Relaxed point defects in Y2Te4O11 (C2/c)

Each is one defect in a periodic cell, named by the atoms that it adds and removes. Nearby atoms may have rearranged, and its site needn't be the most stable one. Unless it was free, the lattice is the bulk crystal's, which may come from another functional.

One O vacancy (O65Te24Y12, charge +2), loosely relaxed in r2SCAN:
101
Lattice="-6.2045 7.6932 -0.0051 -6.2045 -7.6932 -0.0051 -4.3643 0 15.5348" pbc="T T T"
Y -4.917 -1.209 0.442
Y -11.103 1.233 0.514
Y -4.85 3.857 0.553
O -7.295 -5.685 0.681
O -7.293 -0.523 0.656
O -7.25 4.556 0.726
O -8.981 -2.794 0.83
O -2.82 -0.256 0.826
O -8.983 2.31 0.843
O -6.244 -2.951 1.389
O -6.349 7.274 1.504
O -6.365 2.218 1.573
Te -8.341 -1.408 1.925
Te -2.157 1.107 1.919
O -3.746 2.177 1.939
O -9.909 -0.327 1.961
Te -8.167 3.541 1.972
O -3.673 -2.958 2.051
O -5.156 -0.32 2.547
O -5.143 -5.383 2.562
O -5.063 4.843 2.637
Te -5.293 -3.58 2.881
Te -11.785 -1.132 3.083
Te -5.532 1.392 3.11
O -7.297 0.805 3.877
O -7.297 5.87 3.877
Te -9.06 1.391 4.643
Te -2.81 -1.131 4.672
Te -9.301 -3.581 4.873
O -9.531 4.843 5.117
O -9.45 -5.384 5.193
O -9.437 -0.32 5.207
O -10.92 -2.958 5.703
Te -6.253 -1.409 5.83
O -4.685 -0.328 5.794
Te -12.437 1.107 5.836
O -10.849 2.178 5.816
Te -6.427 3.54 5.783
O -8.229 2.218 6.182
O -8.245 7.273 6.252
O -8.351 -2.951 6.366
O -5.613 -2.794 6.925
O -11.773 -0.256 6.929
O -5.611 2.31 6.911
O -7.345 4.555 7.029
O -7.3 -5.685 7.074
O -7.301 -0.523 7.098
Y -3.491 1.233 7.241
Y -9.745 3.857 7.202
Y -9.677 -1.209 7.312
Y -13.278 -1.295 8.339
Y -7.086 -3.836 8.373
Y -7.059 1.286 8.428
O -9.473 5.701 8.444
O -9.471 -4.589 8.457
O -9.436 0.635 8.486
O -11.196 -2.367 8.558
O -4.991 0.226 8.624
O -11.207 2.809 8.6
O -8.497 -7.285 9.242
O -8.516 -2.125 9.277
O -8.512 3.009 9.275
Te -10.535 -3.702 9.713
O -5.882 -2.232 9.746
Te -4.326 -1.136 9.74
O -12.059 0.331 9.71
Te -10.545 1.479 9.749
O -5.884 2.899 9.727
O -7.304 -4.859 10.371
O -13.499 -2.257 10.356
O -7.286 0.278 10.412
Te -13.959 1.113 10.844
Te -7.754 -1.441 10.884
Te -7.755 3.724 10.865
O -9.479 -5.927 11.645
O -9.48 -0.76 11.644
O -9.479 4.389 11.645
Te -11.205 -1.44 12.406
Te -4.999 1.113 12.446
Te -11.203 3.724 12.424
O -11.654 -4.859 12.918
O -5.459 -2.257 12.933
O -11.673 0.278 12.878
O -13.077 -2.233 13.544
Te -8.413 1.478 13.541
Te -8.423 -3.702 13.576
Te -14.632 -1.136 13.55
O -6.899 0.331 13.58
O -13.075 2.899 13.562
O -10.462 -7.285 14.048
O -10.443 -2.125 14.012
O -10.447 3.009 14.015
O -7.763 -2.367 14.732
O -13.967 0.227 14.666
O -7.752 2.808 14.69
O -9.488 -4.589 14.832
O -9.522 0.634 14.803
O -9.485 5.702 14.846
Y -11.872 -3.836 14.917
Y -5.681 -1.295 14.95
Y -11.899 1.286 14.862

One O vacancy (O65Te24Y12, charge +1, atomic moments summing to 0.6 μB), loosely relaxed in r2SCAN:
101
Lattice="-6.2045 7.6932 -0.0051 -6.2045 -7.6932 -0.0051 -4.3643 0 15.5348" pbc="T T T"
Y -4.909 -1.249 0.507
Y -11.108 1.254 0.53
Y -4.88 3.843 0.561
O -7.294 -5.69 0.672
O -7.297 -0.542 0.671
O -7.293 4.563 0.712
O -9.005 -2.793 0.825
O -2.816 -0.248 0.839
O -9.015 2.319 0.839
O -6.298 -2.958 1.415
O -6.356 2.19 1.533
O -6.346 7.281 1.5
Te -8.356 -1.424 1.936
Te -2.15 1.119 1.934
O -3.719 2.207 1.946
O -3.739 -2.956 2.002
O -9.916 -0.33 1.95
Te -8.306 3.63 1.967
O -5.169 -5.423 2.586
O -5.151 -0.3 2.566
O -5.096 4.851 2.603
Te -5.488 -3.65 2.979
Te -11.778 -1.126 3.082
Te -5.56 1.419 3.091
O -7.297 0.792 3.877
O -7.297 5.893 3.878
Te -2.816 -1.126 4.673
Te -9.034 1.419 4.663
Te -9.109 -3.649 4.777
O -9.424 -5.422 5.169
O -9.443 -0.3 5.188
O -9.497 4.851 5.152
O -10.856 -2.956 5.752
Te -6.239 -1.423 5.819
O -4.679 -0.33 5.804
Te -12.443 1.119 5.821
O -10.876 2.207 5.809
Te -6.29 3.629 5.788
O -8.237 2.19 6.222
O -8.296 -2.957 6.34
O -8.248 7.281 6.255
O -5.589 -2.793 6.929
O -11.778 -0.248 6.915
O -5.578 2.319 6.916
O -7.301 4.563 7.043
O -7.3 -5.69 7.083
O -7.297 -0.542 7.084
Y -9.686 -1.248 7.248
Y -3.486 1.253 7.225
Y -9.714 3.843 7.194
Y -13.273 -1.284 8.335
Y -7.072 -3.834 8.36
Y -7.061 1.292 8.374
O -9.462 5.697 8.446
O -9.464 -4.576 8.461
O -9.448 0.603 8.463
O -11.191 -2.349 8.573
O -4.986 0.227 8.614
O -11.195 2.804 8.6
O -8.5 -7.282 9.251
O -8.509 -2.133 9.266
O -8.508 2.994 9.265
Te -10.531 -3.691 9.717
O -5.875 -2.229 9.739
Te -4.318 -1.131 9.733
O -12.07 0.336 9.711
Te -10.533 1.459 9.731
O -5.881 2.904 9.721
O -7.304 -4.851 10.368
O -7.296 0.285 10.379
O -7.3 5.423 10.358
Te -13.955 1.121 10.846
Te -7.751 -1.434 10.867
Te -7.751 3.706 10.858
O -9.479 -5.922 11.645
O -9.479 -0.768 11.644
O -9.479 4.364 11.645
Te -11.207 -1.434 12.421
Te -5.003 1.121 12.443
Te -11.207 3.706 12.431
O -11.654 -4.851 12.922
O -11.662 0.284 12.91
O -11.659 5.422 12.931
Te -8.427 -3.691 13.572
O -13.083 -2.229 13.551
Te -14.64 -1.131 13.557
O -6.888 0.336 13.578
Te -8.425 1.459 13.559
O -13.077 2.904 13.568
O -10.458 -7.282 14.039
O -10.449 -2.133 14.023
O -10.451 2.994 14.025
O -7.767 -2.349 14.716
O -13.972 0.227 14.676
O -7.763 2.804 14.69
O -9.495 -4.576 14.828
O -9.509 0.602 14.826
O -9.496 5.696 14.843
Y -11.887 -3.834 14.929
Y -11.897 1.292 14.916
Y -5.686 -1.285 14.954

One Y vacancy (O66Te24Y11, charge -3), loosely relaxed in r2SCAN:
101
Lattice="-6.2045 7.6932 -0.0051 -6.2045 -7.6932 -0.0051 -4.3643 0 15.5348" pbc="T T T"
Y -4.863 -1.295 0.582
Y -4.875 3.862 0.577
O -7.431 -5.647 0.707
O -7.243 -0.58 0.747
O -7.202 4.617 0.685
O -8.947 -2.849 0.797
O -2.813 -0.231 0.814
O -8.923 2.454 0.801
O -6.277 -2.996 1.483
O -6.276 2.174 1.54
O -6.471 7.22 1.504
Te -8.28 3.721 1.943
O -3.641 -2.839 2.025
Te -8.248 -1.568 1.975
O -9.796 -0.447 2.044
Te -2.079 1.058 1.973
O -3.708 2.171 2.05
O -5.081 -0.277 2.607
O -5.052 4.93 2.564
O -11.236 2.293 2.816
Te -11.577 -0.969 2.919
Te -5.461 -3.671 3.104
Te -5.448 1.463 3.091
O -7.252 0.766 3.945
O -7.256 -4.307 3.987
O -7.133 5.905 4.155
Te -8.972 -3.705 4.691
Te -2.659 -1.199 4.693
Te -8.955 1.422 4.653
O -9.446 -5.421 5.184
O -9.469 -0.276 5.183
O -9.446 4.809 5.2
O -10.888 -2.894 5.846
Te -6.235 -1.405 5.802
O -4.725 -0.29 5.827
Te -12.428 1.148 5.804
Te -6.238 3.73 5.79
O -10.888 2.231 5.88
O -8.281 -2.982 6.311
O -8.256 2.137 6.285
O -8.29 7.263 6.342
O -5.58 -2.78 6.921
O -11.792 -0.225 6.931
O -5.581 2.355 6.913
O -7.306 -5.682 7.076
O -7.322 -0.561 7.086
O -7.311 4.559 7.085
Y -9.715 -1.29 7.195
Y -3.513 1.261 7.189
Y -9.71 3.811 7.199
Y -7.083 -3.813 8.317
Y -13.29 -1.264 8.312
Y -7.08 1.321 8.302
O -9.479 -4.563 8.447
O -9.5 0.578 8.443
O -9.482 5.68 8.451
O -11.211 -2.326 8.614
O -5.004 0.229 8.613
O -11.216 2.808 8.633
O -8.511 -7.275 9.211
O -8.526 -2.139 9.232
O -8.521 2.989 9.24
Te -10.546 -3.699 9.722
O -5.889 -2.239 9.699
Te -4.351 -1.149 9.719
O -12.11 0.344 9.722
Te -10.553 1.431 9.733
O -5.883 2.895 9.708
O -7.34 -4.828 10.338
O -7.369 0.312 10.306
O -7.36 5.43 10.344
Te -7.846 -1.389 10.848
Te -14.034 1.153 10.82
Te -7.835 3.722 10.862
O -9.592 -5.906 11.443
O -9.55 -0.768 11.542
O -9.558 4.307 11.572
Te -5.125 1.112 12.295
Te -11.342 -1.454 12.467
Te -11.329 3.618 12.475
O -11.682 -4.868 12.88
O -11.669 0.306 12.908
O -11.72 5.35 12.937
O -13.061 -2.238 13.491
O -6.918 0.362 13.508
O -13.094 2.89 13.507
Te -8.45 -3.648 13.58
Te -14.664 -1.057 13.573
Te -8.498 1.453 13.57
O -4.28 0.268 13.735
O -10.459 -2.102 14.009
O -10.497 2.93 14.037
O -7.738 -2.313 14.715
O -13.906 0.177 14.671
O -7.804 2.809 14.658
O -9.525 -4.515 14.766
O -9.493 5.674 14.813
Y -11.785 -3.938 14.941
O -9.51 0.554 14.853
Y -5.621 -1.224 14.957
Y -12.014 1.253 15.016

One Y vacancy (O66Te24Y11, charge -2, atomic moments summing to 0.9 μB), loosely relaxed in r2SCAN:
101
Lattice="-6.2045 7.6932 -0.0051 -6.2045 -7.6932 -0.0051 -4.3643 0 15.5348" pbc="T T T"
Y -4.875 -1.258 0.565
Y -4.876 3.853 0.577
O -7.26 -0.576 0.748
O -7.217 4.618 0.718
O -7.432 -5.602 0.761
O -8.953 -2.842 0.807
O -2.823 -0.224 0.825
O -8.919 2.433 0.825
O -6.267 -2.981 1.496
O -6.497 7.218 1.525
O -6.302 2.203 1.594
Te -8.29 -1.536 1.975
Te -2.099 1.066 1.987
Te -8.244 3.674 1.97
O -3.696 -2.897 2.062
O -9.833 -0.428 2.052
O -3.734 2.164 2.056
O -5.103 -0.291 2.613
O -5.053 4.918 2.577
O -11.233 2.225 2.783
Te -11.606 -0.989 2.937
Te -5.436 -3.726 3.02
Te -5.457 1.446 3.122
O -7.26 0.767 3.945
O -7.183 -4.172 3.977
O -7.149 5.862 4.168
Te -8.996 -3.668 4.7
Te -2.669 -1.194 4.689
Te -8.971 1.42 4.657
O -9.38 -5.412 5.159
O -9.48 -0.28 5.179
O -9.518 4.82 5.17
O -10.85 -2.923 5.79
Te -6.213 -1.408 5.799
O -4.707 -0.284 5.804
Te -12.428 1.14 5.805
O -10.88 2.223 5.849
Te -6.24 3.716 5.76
O -8.27 -2.953 6.295
O -8.254 2.158 6.268
O -8.287 7.265 6.332
O -5.578 -2.771 6.936
O -11.787 -0.229 6.926
O -5.573 2.358 6.892
O -7.306 4.575 7.038
O -7.3 -5.676 7.069
O -7.313 -0.543 7.05
Y -9.705 -1.277 7.204
Y -3.504 1.264 7.188
Y -9.713 3.814 7.199
Y -7.078 -3.819 8.33
Y -13.288 -1.271 8.314
Y -7.07 1.318 8.307
O -9.47 -4.562 8.436
O -9.487 0.583 8.44
O -9.473 5.675 8.45
O -11.209 -2.34 8.581
O -4.999 0.22 8.593
O -11.21 2.799 8.615
O -8.508 -7.278 9.207
O -8.52 -2.136 9.223
O -8.515 2.989 9.233
Te -10.545 -3.698 9.706
O -5.884 -2.242 9.708
Te -4.347 -1.148 9.714
O -12.103 0.339 9.712
Te -10.55 1.432 9.729
O -5.878 2.89 9.696
O -7.332 -4.839 10.338
O -7.355 0.3 10.306
O -7.343 5.42 10.34
Te -7.84 -1.399 10.847
Te -14.022 1.141 10.817
Te -7.828 3.715 10.857
O -9.582 -5.913 11.452
O -9.546 -0.774 11.544
O -9.552 4.306 11.576
Te -5.103 1.108 12.293
Te -11.334 -1.456 12.466
Te -11.315 3.633 12.477
O -11.67 -4.871 12.876
O -11.667 0.305 12.896
O -11.712 5.362 12.948
O -13.062 -2.244 13.496
O -6.924 0.354 13.532
O -13.103 2.894 13.53
Te -8.458 -3.655 13.617
Te -14.674 -1.07 13.577
Te -8.492 1.449 13.57
O -4.275 0.275 13.749
O -10.461 -2.094 14.024
O -10.499 2.947 14.048
O -13.91 0.173 14.663
O -7.8 2.804 14.665
O -9.544 -4.495 14.821
O -7.739 -2.323 14.754
O -9.498 5.675 14.835
Y -11.821 -3.934 14.913
O -9.526 0.579 14.861
Y -5.622 -1.219 14.963
Y -12.026 1.248 14.986

One Te vacancy (O66Te23Y12, charge -4), loosely relaxed in r2SCAN:
101
Lattice="-6.2045 7.6932 -0.0051 -6.2045 -7.6932 -0.0051 -4.3643 0 15.5348" pbc="T T T"
Y -4.956 -1.36 0.438
Y -5.038 3.826 0.408
Y -11.194 1.267 0.517
O -7.361 -5.661 0.72
O -7.363 -0.566 0.692
O -7.389 4.602 0.659
O -9.118 -2.791 0.825
O -2.858 -0.277 0.76
O -9.082 2.323 0.799
O -6.392 -2.978 1.464
O -6.398 2.164 1.474
O -6.403 7.319 1.528
O -3.771 -2.91 1.923
Te -8.433 -1.443 1.936
Te -2.216 1.055 1.906
O -3.781 2.173 1.927
Te -8.415 3.682 1.906
O -9.974 -0.33 1.97
O -5.163 -0.295 2.507
O -5.219 4.824 2.508
O -5.14 -5.399 2.569
Te -5.6 -3.677 3.037
Te -5.576 1.427 3.016
Te -11.853 -1.17 3.071
O -7.313 -4.33 3.822
O -7.322 0.779 3.818
O -7.377 5.874 3.812
Te -9.047 -3.667 4.606
Te -2.892 -1.145 4.699
Te -8.995 1.454 4.68
O -9.427 -5.382 5.158
O -9.445 -0.258 5.184
O -9.483 4.829 5.248
O -10.851 -2.852 5.717
Te -12.385 1.135 5.849
Te -6.2 3.719 5.802
Te -6.184 -1.571 5.898
O -4.615 -0.438 5.881
O -10.81 2.223 5.871
O -8.244 -2.913 6.143
O -8.191 7.346 6.146
O -8.16 2.173 6.229
O -11.723 -0.243 6.932
O -5.469 2.423 6.938
O -7.233 -0.554 7.048
O -7.239 4.64 7.036
O -7.202 -5.665 7.133
O -5.601 -2.908 7.07
Y -9.594 -1.301 7.223
Y -3.346 1.32 7.242
Y -9.654 3.766 7.306
Y -13.175 -1.237 8.432
O -9.329 0.593 8.367
Y -6.937 1.319 8.352
O -11.044 -2.455 8.536
O -9.46 5.574 8.475
O -9.199 -4.594 8.62
O -4.892 0.342 8.558
Y -6.901 -3.935 8.727
O -11.121 2.676 8.779
O -8.574 -7.503 8.967
O -8.343 3.001 9.148
O -8.342 -2.104 9.257
O -5.761 -1.892 9.711
Te -3.923 -0.843 9.671
Te -10.391 -3.7 9.784
O -11.784 0.067 9.768
Te -10.365 1.253 9.8
O -5.629 2.805 9.794
O -7.274 0.383 10.317
O -13.439 -2.302 10.356
Te -7.35 -1.432 10.766
O -6.863 -3.961 10.931
Te -7.885 3.734 10.857
O -9.596 4.346 11.367
O -9.504 -0.707 11.841
O -9.362 -5.632 12.175
Te -11.576 3.472 12.291
Te -11.177 -1.369 12.385
Te -4.84 1.303 12.473
O -11.751 5.237 12.839
O -11.875 -4.812 12.968
O -11.867 0.25 12.952
Te -8.58 -3.783 13.42
Te -14.716 -1.108 13.535
O -7.016 0.273 13.526
Te -8.529 1.396 13.526
O -13.307 -2.333 13.564
O -13.147 2.889 13.551
O -10.61 -2.15 14.059
O -4.387 0.439 14.131
O -10.587 2.918 14.104
O -7.872 -2.416 14.611
O -14.064 0.192 14.732
O -7.863 2.716 14.72
O -9.583 -4.568 14.808
Y -5.827 -1.336 14.756
O -9.592 0.501 14.799
O -9.644 5.723 14.778
Y -12.021 -3.821 14.92
Y -11.937 1.272 14.919

One Te vacancy (O66Te23Y12, charge -3, atomic moments summing to 0.8 μB), loosely relaxed in r2SCAN:
101
Lattice="-6.2045 7.6932 -0.0051 -6.2045 -7.6932 -0.0051 -4.3643 0 15.5348" pbc="T T T"
Y -4.943 -1.333 0.452
Y -11.175 1.285 0.52
Y -4.98 3.853 0.457
O -7.349 4.582 0.641
O -7.347 -5.645 0.713
O -7.348 -0.562 0.683
O -9.099 -2.781 0.82
O -2.856 -0.239 0.774
O -9.066 2.33 0.793
O -6.373 2.166 1.44
O -6.379 -2.963 1.466
O -6.391 7.31 1.498
O -3.746 -2.9 1.923
Te -8.418 -1.432 1.936
Te -2.206 1.096 1.916
O -3.764 2.213 1.941
Te -8.397 3.688 1.899
O -9.961 -0.322 1.967
O -5.15 -0.28 2.51
O -5.195 4.838 2.523
O -5.14 -5.394 2.566
Te -5.596 -3.673 3.039
Te -5.589 1.436 3.01
Te -11.852 -1.153 3.06
O -7.31 -4.322 3.831
O -7.33 0.778 3.797
O -7.375 5.883 3.798
Te -9.046 -3.67 4.62
Te -2.892 -1.146 4.688
Te -9.012 1.44 4.675
O -9.444 -5.387 5.152
O -9.448 -0.275 5.181
O -9.481 4.824 5.227
O -10.867 -2.857 5.735
Te -12.406 1.127 5.846
O -10.827 2.211 5.844
Te -6.213 3.714 5.811
Te -6.204 -1.566 5.893
O -4.636 -0.442 5.881
O -8.259 -2.936 6.176
O -8.181 2.15 6.232
O -8.206 7.331 6.153
O -11.745 -0.242 6.941
O -5.49 2.414 6.948
O -7.23 -5.663 7.123
O -5.614 -2.917 7.051
O -7.255 -0.575 7.066
O -7.262 4.616 7.052
Y -9.626 -1.315 7.218
Y -3.37 1.313 7.236
Y -9.668 3.767 7.271
Y -6.969 1.304 8.336
Y -13.212 -1.25 8.427
O -9.343 0.541 8.414
O -9.498 5.56 8.467
O -9.235 -4.615 8.649
O -11.074 -2.452 8.56
O -4.921 0.356 8.576
Y -6.895 -3.943 8.679
O -11.141 2.638 8.693
O -8.604 -7.516 8.964
O -8.392 2.971 9.163
O -8.359 -2.16 9.3
O -5.805 -1.892 9.712
Te -3.945 -0.847 9.66
Te -10.422 -3.701 9.8
O -11.833 0.043 9.768
Te -10.431 1.246 9.783
O -5.726 2.859 9.814
O -7.284 0.397 10.344
O -7.385 5.38 10.389
Te -7.378 -1.407 10.774
O -6.646 -4.136 10.936
Te -7.886 3.67 10.85
O -9.707 4.183 11.401
O -9.488 -0.692 11.818
O -9.343 -5.586 12.17
Te -11.493 3.566 12.348
Te -11.165 -1.36 12.367
Te -4.797 1.31 12.479
O -5.526 -2.37 12.845
O -11.85 0.26 12.936
O -11.887 -4.831 12.966
Te -8.539 -3.742 13.446
Te -14.685 -1.098 13.537
O -6.977 0.248 13.54
Te -8.469 1.379 13.518
O -13.272 -2.319 13.556
O -13.094 2.94 13.569
O -10.575 -2.148 14.029
O -10.562 2.934 13.983
O -4.344 0.453 14.138
O -7.845 -2.386 14.639
O -14.035 0.202 14.733
O -7.861 2.724 14.719
O -9.56 -4.544 14.806
Y -5.79 -1.296 14.82
O -9.583 0.528 14.78
O -9.609 5.711 14.768
Y -11.998 -3.81 14.909
Y -11.938 1.263 14.911

One interstitial O atom (O67Te24Y12, charge -2), loosely relaxed in r2SCAN:
103
Lattice="-6.2045 7.6932 -0.0051 -6.2045 -7.6932 -0.0051 -4.3643 0 15.5348" pbc="T T T"
Y -4.922 -1.305 0.489
O -7.295 -0.668 0.465
Y -11.133 1.281 0.52
Y -4.868 3.861 0.541
O -9.073 2.408 0.642
O -7.308 4.603 0.631
O -7.3 -5.691 0.658
O -9.02 -2.774 0.782
O -2.87 -0.192 0.765
O -6.271 2.134 1.111
O -6.304 -3.019 1.439
O -6.381 7.274 1.444
O -10.018 -0.406 1.781
Te -8.381 3.665 1.847
O -3.688 -2.882 1.917
Te -8.357 -1.333 1.877
Te -2.218 1.156 1.922
O -3.691 2.303 1.918
O -5.212 -0.328 2.499
O -5.086 -5.392 2.552
O -5.187 4.833 2.56
O -7.794 0.752 2.713
Te -5.961 1.334 2.855
Te -11.789 -1.122 3.021
Te -5.573 -3.685 3.059
O -7.305 -4.351 3.855
O -7.304 5.955 3.856
Te -9.039 -3.692 4.658
Te -2.82 -1.124 4.699
Te -8.633 1.331 4.851
O -6.804 0.748 5.015
O -9.382 -0.333 5.211
O -3.316 2.292 5.166
O -9.419 4.83 5.156
O -10.92 -2.885 5.795
Te -6.247 -1.339 5.844
Te -12.39 1.157 5.795
O -10.921 2.305 5.805
O -4.587 -0.411 5.936
Te -6.229 3.661 5.871
O -8.305 -3.025 6.275
O -8.228 7.273 6.273
O -8.329 2.134 6.602
O -5.586 -2.781 6.935
O -11.738 -0.197 6.944
O -7.31 -5.696 7.062
O -5.532 2.407 7.075
O -7.298 4.603 7.085
Y -9.686 -1.307 7.221
Y -3.474 1.28 7.199
Y -9.738 3.853 7.175
O -7.312 -0.676 7.256
Y -7.057 -3.814 8.286
Y -13.264 -1.249 8.305
Y -7.078 1.295 8.38
O -9.451 -4.576 8.489
O -9.461 5.697 8.476
O -11.19 -2.35 8.613
O -4.974 0.255 8.639
O -9.47 0.497 8.568
O -11.189 2.782 8.61
O -8.504 -7.27 9.251
O -8.514 -2.189 9.296
O -8.516 2.969 9.336
Te -10.517 -3.693 9.743
Te -4.313 -1.112 9.74
O -12.096 0.34 9.744
O -5.869 -2.225 9.764
Te -10.537 1.445 9.757
O -5.882 2.91 9.801
O -7.295 -4.838 10.331
O -7.304 5.447 10.341
O -7.288 0.266 10.401
Te -13.952 1.145 10.835
Te -7.744 -1.456 10.869
Te -7.744 3.74 10.882
O -9.487 -5.884 11.626
O -9.488 -0.791 11.624
O -9.49 4.418 11.616
Te -11.228 -1.458 12.38
Te -5.025 1.144 12.417
Te -11.23 3.743 12.359
O -11.691 0.263 12.849
O -11.681 -4.838 12.92
O -5.459 -2.243 12.913
O -13.093 2.909 13.448
Te -8.457 -3.694 13.504
O -13.107 -2.228 13.491
Te -14.657 -1.11 13.511
O -6.875 0.344 13.506
Te -8.435 1.45 13.491
O -10.455 2.969 13.904
O -10.47 -7.267 14.002
O -10.46 -2.187 13.957
O -7.782 -2.35 14.633
O -13.998 0.257 14.613
O -7.785 2.781 14.646
O -9.505 0.498 14.676
O -9.522 -4.573 14.764
O -9.512 5.701 14.776
Y -5.708 -1.249 14.944
Y -11.894 1.297 14.867
Y -11.916 -3.813 14.964

One interstitial O atom (O67Te24Y12, charge -1, atomic moments summing to 0.9 μB), loosely relaxed in r2SCAN:
103
Lattice="-6.2045 7.6932 -0.0051 -6.2045 -7.6932 -0.0051 -4.3643 0 15.5348" pbc="T T T"
Y -4.901 -1.314 0.489
O -7.286 -0.63 0.537
Y -11.111 1.275 0.531
Y -4.868 3.881 0.497
O -7.302 4.597 0.628
O -7.298 -5.688 0.674
O -9.034 2.365 0.712
O -9.012 -2.787 0.783
O -2.835 -0.211 0.751
O -6.249 2.154 1.149
O -6.307 -3.004 1.45
O -6.358 7.28 1.454
O -9.963 -0.384 1.839
O -3.684 -2.897 1.925
Te -8.345 -1.387 1.898
Te -2.196 1.122 1.916
O -3.716 2.248 1.914
Te -8.357 3.678 1.871
O -5.086 -0.287 2.49
O -5.172 4.826 2.541
O -5.092 -5.402 2.565
O -7.609 0.744 2.838
Te -5.743 1.409 2.839
Te -11.78 -1.136 3.029
Te -5.572 -3.691 3.062
O -7.306 -4.351 3.855
O -7.303 5.939 3.857
Te -9.04 -3.692 4.653
Te -2.825 -1.137 4.687
O -6.995 0.76 4.884
Te -8.863 1.415 4.874
O -9.513 -0.284 5.226
O -3.313 2.29 5.154
O -9.433 4.825 5.174
O -10.922 -2.896 5.792
Te -6.262 -1.387 5.824
Te -12.411 1.122 5.798
O -10.892 2.249 5.802
Te -6.251 3.68 5.845
O -4.643 -0.387 5.878
O -8.3 -3.004 6.262
O -8.249 7.28 6.261
O -8.36 2.155 6.568
O -5.596 -2.789 6.93
O -7.31 -5.689 7.04
O -11.771 -0.211 6.962
O -5.574 2.364 7.002
O -7.305 4.598 7.09
Y -9.706 -1.313 7.226
O -7.321 -0.631 7.184
Y -3.497 1.275 7.184
Y -9.739 3.881 7.219
Y -7.071 -3.831 8.299
Y -13.278 -1.257 8.329
Y -7.089 1.296 8.378
O -9.467 -4.572 8.457
O -9.474 0.505 8.548
O -9.464 5.719 8.48
O -11.201 -2.35 8.616
O -4.988 0.255 8.622
O -11.2 2.779 8.605
O -8.511 -7.261 9.252
O -8.512 -2.18 9.273
O -8.525 2.982 9.321
Te -10.525 -3.702 9.731
O -5.87 -2.225 9.743
Te -4.33 -1.097 9.742
O -12.101 0.339 9.745
Te -10.543 1.44 9.75
O -5.887 2.903 9.771
O -7.303 -4.832 10.336
O -7.29 0.262 10.389
O -7.308 5.442 10.358
Te -13.955 1.148 10.837
Te -7.751 -1.459 10.859
Te -7.751 3.731 10.881
O -9.487 -5.881 11.623
O -9.486 -0.791 11.625
O -9.487 4.409 11.625
Te -11.222 -1.459 12.392
Te -5.018 1.146 12.413
Te -11.223 3.731 12.37
O -11.671 -4.834 12.913
O -5.462 -2.251 12.896
O -11.682 0.262 12.861
Te -8.448 -3.703 13.515
O -13.102 -2.225 13.506
Te -14.641 -1.097 13.508
O -6.871 0.339 13.505
Te -8.43 1.44 13.5
O -13.087 2.901 13.476
O -10.449 2.982 13.93
O -10.461 -7.262 13.998
O -10.46 -2.179 13.977
O -7.771 -2.353 14.633
O -13.984 0.254 14.63
O -7.773 2.778 14.646
O -9.498 0.505 14.703
O -9.506 -4.573 14.789
O -9.509 5.718 14.769
Y -11.902 -3.83 14.95
Y -5.693 -1.258 14.921
Y -11.883 1.295 14.873

One interstitial O atom (O67Te24Y12, charge -3, atomic moments summing to 0.6 μB), loosely relaxed in r2SCAN:
103
Lattice="-6.2045 7.6932 -0.0051 -6.2045 -7.6932 -0.0051 -4.3643 0 15.5348" pbc="T T T"
Y -4.936 -1.288 0.55
O -7.292 -0.692 0.454
Y -11.132 1.283 0.53
O -7.288 -5.706 0.632
Y -4.873 3.851 0.561
O -7.307 4.606 0.625
O -9.075 2.397 0.655
O -9.031 -2.767 0.757
O -2.877 -0.184 0.792
O -6.311 2.15 1.159
O -6.31 -3.053 1.419
O -6.386 7.278 1.444
O -10.041 -0.433 1.78
O -3.702 -2.891 1.92
Te -8.357 -1.339 1.889
Te -2.21 1.182 1.924
O -3.646 2.355 1.886
Te -8.369 3.66 1.858
O -5.096 -5.404 2.548
O -5.305 -0.373 2.546
O -5.189 4.836 2.57
O -7.827 0.652 2.699
Te -11.78 -1.114 3.021
Te -6.012 1.358 2.954
Te -5.572 -3.686 3.051
O -7.305 -4.366 3.855
O -7.303 5.97 3.857
Te -9.039 -3.687 4.662
Te -2.826 -1.114 4.693
Te -8.595 1.355 4.76
O -6.78 0.662 5.019
O -9.416 4.836 5.146
O -9.299 -0.377 5.17
O -3.306 2.289 5.172
O -10.905 -2.894 5.797
Te -6.25 -1.34 5.832
Te -12.4 1.182 5.79
O -10.964 2.356 5.83
O -4.565 -0.435 5.937
Te -6.239 3.657 5.858
O -8.296 -3.054 6.294
O -8.221 7.277 6.27
O -8.297 2.151 6.554
O -11.73 -0.184 6.922
O -5.577 -2.769 6.956
O -7.32 -5.707 7.087
O -5.532 2.396 7.062
O -7.298 4.605 7.092
Y -9.672 -1.288 7.167
Y -3.476 1.283 7.186
Y -9.733 3.85 7.154
O -7.316 -0.692 7.265
Y -7.056 -3.804 8.274
Y -13.257 -1.239 8.284
Y -7.085 1.291 8.349
O -9.457 -4.578 8.493
O -9.471 0.51 8.547
O -9.458 5.697 8.473
O -11.182 -2.332 8.599
O -4.974 0.258 8.64
O -11.184 2.794 8.622
O -8.503 -7.273 9.254
O -8.515 -2.191 9.304
O -8.517 2.963 9.334
Te -10.519 -3.676 9.731
Te -4.309 -1.111 9.736
O -12.094 0.346 9.739
O -5.868 -2.221 9.772
Te -10.529 1.449 9.753
O -5.887 2.924 9.788
O -7.299 -4.834 10.331
O -7.308 5.449 10.328
O -7.295 0.274 10.39
Te -13.948 1.147 10.834
Te -7.74 -1.45 10.869
Te -7.737 3.74 10.873
O -9.487 -5.891 11.624
O -9.486 -0.79 11.624
O -9.486 4.407 11.623
Te -11.231 -1.45 12.381
Te -5.026 1.145 12.418
Te -11.234 3.739 12.374
O -11.675 -4.836 12.92
O -5.459 -2.245 12.926
O -11.677 0.273 12.861
Te -8.453 -3.677 13.516
O -13.104 -2.222 13.477
Te -14.661 -1.111 13.516
O -6.879 0.346 13.51
Te -8.444 1.449 13.498
O -13.086 2.921 13.46
O -10.457 -2.191 13.946
O -10.456 2.963 13.914
O -10.47 -7.273 13.997
O -13.998 0.258 14.612
O -7.788 2.793 14.629
O -7.791 -2.335 14.651
O -9.502 0.51 14.702
O -9.515 -4.578 14.755
O -9.515 5.696 14.776
Y -11.887 1.29 14.902
Y -11.917 -3.803 14.977
Y -5.715 -1.24 14.966
